Relaxed crystal structures

MgCl2 (Pnnm), relaxed in r2SCAN+rVV10:
{"group": "Pnnm", "cell": {"a": 5.74, "b": 6.035, "c": 3.686}, "sites": [["Mg", "2a", 0, 0, 0], ["Cl", "4g", 0.2708, 0.3319, 0]]}

PtBr2 (Pnnm), relaxed in r2SCAN:
{"group": "Pnnm", "cell": {"a": 4.126, "b": 11.649, "c": 3.601}, "sites": [["Pt", "2a", 0, 0, 0], ["Br", "4g", 0.3475, 0.3687, 0]]}

PdO2 (P42/mnm), no spin, relaxed in r2SCAN+rVV10:
{"group": "P4_2/mnm", "cell": {"a": 4.505, "c": 3.134}, "sites": [["Pd", "2a", 0, 0, 0], ["O", "4f", 0.3081, 0.3081, 0]]}

YbCl2 (Pnnm), relaxed in r2SCAN:
{"group": "Pnnm", "cell": {"a": 6.241, "b": 6.526, "c": 4.112}, "sites": [["Yb", "2a", 0, 0, 0], ["Cl", "4g", 0.2678, 0.3336, 0]]}

PtO2 (Pnnm), relaxed in rev-vdW-DF2:
{"group": "Pnnm", "cell": {"a": 4.561, "b": 4.51, "c": 3.171}, "sites": [["Pt", "2a", 0, 0, 0], ["O", "4g", 0.2587, 0.3628, 0]]}
